Relaxed surfaces of Sc2CrMo2O12 (Fmm2)

Miller indices refer to the conventional cell with roughly a = 5.8 Å, b = 19.1 Å, c = 8.7 Å. A slab's termination, or an adsorbate's site, needn't be the most stable one. Unless it was free, the lattice is the bulk crystal's, which may come from another functional.

A (010) slab (2 Cr, 4 Mo, 24 O and 4 Sc atoms), relaxed in r2SCAN+rVV10:
34
Lattice="5.2263 0 0 -1.9618 4.8441 0 0 0 33.6176" pbc="T T F"
O 3.332 1.276 7.428
Mo 2.65 1.736 8.893
O 0.988 1.089 9.07
O 2.626 3.52 9.07
O 3.587 1.105 10.289
Sc -1.957 4.841 10.392
O -0.132 3.611 10.837
O 0.651 1.377 12.129
Cr 0.666 3.073 12.128
O 2.233 3.724 12.129
O -0.14 3.616 13.411
O 3.578 1.111 13.949
Sc -1.956 4.84 13.862
O 0.986 1.109 15.171
O 2.607 3.514 15.171
Mo 2.654 1.734 15.35
O 3.37 1.251 16.805
O -0.224 3.673 16.812
Mo -0.94 4.156 18.268
O 0.975 1.092 18.447
O 2.618 3.531 18.447
O -0.016 3.533 19.668
Sc 1.638 2.418 19.756
O 3.454 1.194 20.207
Cr 4.26 0.651 21.49
O 0.601 1.302 21.488
O 2.283 3.799 21.488
O 3.462 1.189 22.781
Sc 1.637 2.419 23.226
O -0.007 3.527 23.329
O 0.994 1.098 24.548
O 2.62 3.511 24.548
Mo -0.944 4.158 24.724
O -0.262 3.698 26.19

A (010) slab (3 Cr, 6 Mo, 36 O and 6 Sc atoms), relaxed in r2SCAN+rVV10 with the first 19 atoms held:
51
Lattice="5.2263 0 0 -1.9618 4.8441 0 0 0 42.9835" pbc="T T F"
O 3.369 1.252 16.802
O -0.225 3.674 16.816
Mo -0.941 4.156 18.272
O 0.975 1.093 18.45
O 2.617 3.531 18.45
O -0.016 3.533 19.672
Sc 1.637 2.419 19.76
O 3.456 1.193 20.206
Cr 4.259 0.652 21.492
O 0.6 1.303 21.492
O 2.282 3.798 21.492
O 3.456 1.193 22.778
Sc 1.637 2.419 23.224
O -0.016 3.533 23.311
O 0.975 1.093 24.534
O 2.617 3.531 24.534
Mo -0.941 4.156 24.712
O 3.369 1.252 26.182
O -0.225 3.674 26.168
O 3.331 1.277 7.422
Mo 2.65 1.736 8.889
O 0.988 1.089 9.066
O 2.626 3.52 9.066
O 3.587 1.105 10.284
Sc -1.958 4.841 10.388
O -0.132 3.611 10.832
O 0.651 1.377 12.125
Cr 0.666 3.073 12.123
O 2.233 3.724 12.125
O -0.14 3.617 13.406
O 3.578 1.111 13.946
Sc -1.957 4.841 13.857
O 0.985 1.108 15.167
O 2.607 3.515 15.167
Mo 2.653 1.734 15.346
Mo 2.653 1.734 27.638
O 0.985 1.108 27.816
O 2.607 3.515 27.816
O 3.578 1.111 29.038
Sc -1.957 4.841 29.126
O -0.14 3.617 29.578
O 0.651 1.377 30.859
Cr 0.666 3.073 30.861
O 2.233 3.724 30.859
O -0.132 3.611 32.152
Sc -1.958 4.841 32.596
O 3.587 1.105 32.7
O 0.988 1.089 33.917
O 2.626 3.52 33.917
Mo 2.65 1.736 34.095
O 3.331 1.277 35.561
